Relaxed crystal structures

Ca3Cu2Be2P4 (P-3m1), relaxed in HSE06:
{"group": "P-3m1", "cell": {"a": 3.938, "c": 14.415}, "sites": [["Ca", "1a", 0, 0, 0], ["Ca", "2c", 0, 0, 0.2763], ["Cu", "2d", "1/3", "2/3", 0.1389], ["Be", "2d", "1/3", "2/3", 0.5556], ["P", "2d", "1/3", "2/3", 0.4029], ["P", "2d", "1/3", "2/3", 0.8618]]}

K3Cu3P2 (R-3m), relaxed in HSE06:
{"group": "R-3m", "cell": {"a": 5.753, "c": 19.984}, "sites": [["K", "3b", 0, 0, 0.5], ["K", "6c", 0, 0, 0.0926], ["Cu", "9e", 0.5, 0, 0], ["P", "6c", 0, 0, 0.2572]]}

Cs3Cu3P2 (R-3m), relaxed in HSE06:
{"group": "R-3m", "cell": {"a": 6.305, "c": 20.566}, "sites": [["Cs", "3b", 0, 0, 0.5], ["Cs", "6c", 0, 0, 0.0922], ["Cu", "9e", 0.5, 0, 0], ["P", "6c", 0, 0, 0.2691]]}

K3CuAg2P2 (C2/m), relaxed in HSE06:
{"group": "C2/m", "cell": {"a": 10.032, "b": 6.049, "c": 7.622, "beta": 115.98}, "sites": [["K", "2d", 0, 0.5, 0.5], ["K", "4i", 0.0893, 0, 0.2836], ["Cu", "2b", 0, 0.5, 0], ["Ag", "4e", 0.25, 0.25, 0], ["P", "4i", 0.2681, 0, 0.7571]]}

K3Ag3P2 (R-3m), relaxed in HSE06:
{"group": "R-3m", "cell": {"a": 6.023, "c": 20.769}, "sites": [["K", "3b", 0, 0, 0.5], ["K", "6c", 0, 0, 0.0946], ["Ag", "9e", 0.5, 0, 0], ["P", "6c", 0, 0, 0.2499]]}

K2CuAlP2 (P42/m), relaxed in HSE06:
{"group": "P4_2/m", "cell": {"a": 6.953, "c": 6.319}, "sites": [["K", "4j", 0.2229, 0.6282, 0], ["Al", "2e", 0, 0, 0.25], ["Cu", "2d", 0.5, 0, 0], ["P", "4j", 0.2175, 0.1483, 0]]}

Cs2CuAlP2 (P42/m), relaxed in HSE06:
{"group": "P4_2/m", "cell": {"a": 7.385, "c": 6.51}, "sites": [["Cs", "4j", 0.2271, 0.6171, 0], ["Al", "2e", 0, 0, 0.25], ["Cu", "2d", 0.5, 0, 0], ["P", "4j", 0.2176, 0.1097, 0]]}

Rb2CuAlP2 (P42/m), relaxed in HSE06:
{"group": "P4_2/m", "cell": {"a": 7.154, "c": 6.433}, "sites": [["Rb", "4j", 0.2223, 0.6235, 0], ["Al", "2e", 0, 0, 0.25], ["Cu", "2d", 0.5, 0, 0], ["P", "4j", 0.2175, 0.13, 0]]}

K2CuGaP2 (P42/m), relaxed in HSE06:
{"group": "P4_2/m", "cell": {"a": 6.927, "c": 6.433}, "sites": [["K", "4j", 0.2203, 0.6337, 0], ["Ga", "2e", 0, 0, 0.25], ["Cu", "2d", 0.5, 0, 0], ["P", "4j", 0.2173, 0.1499, 0]]}
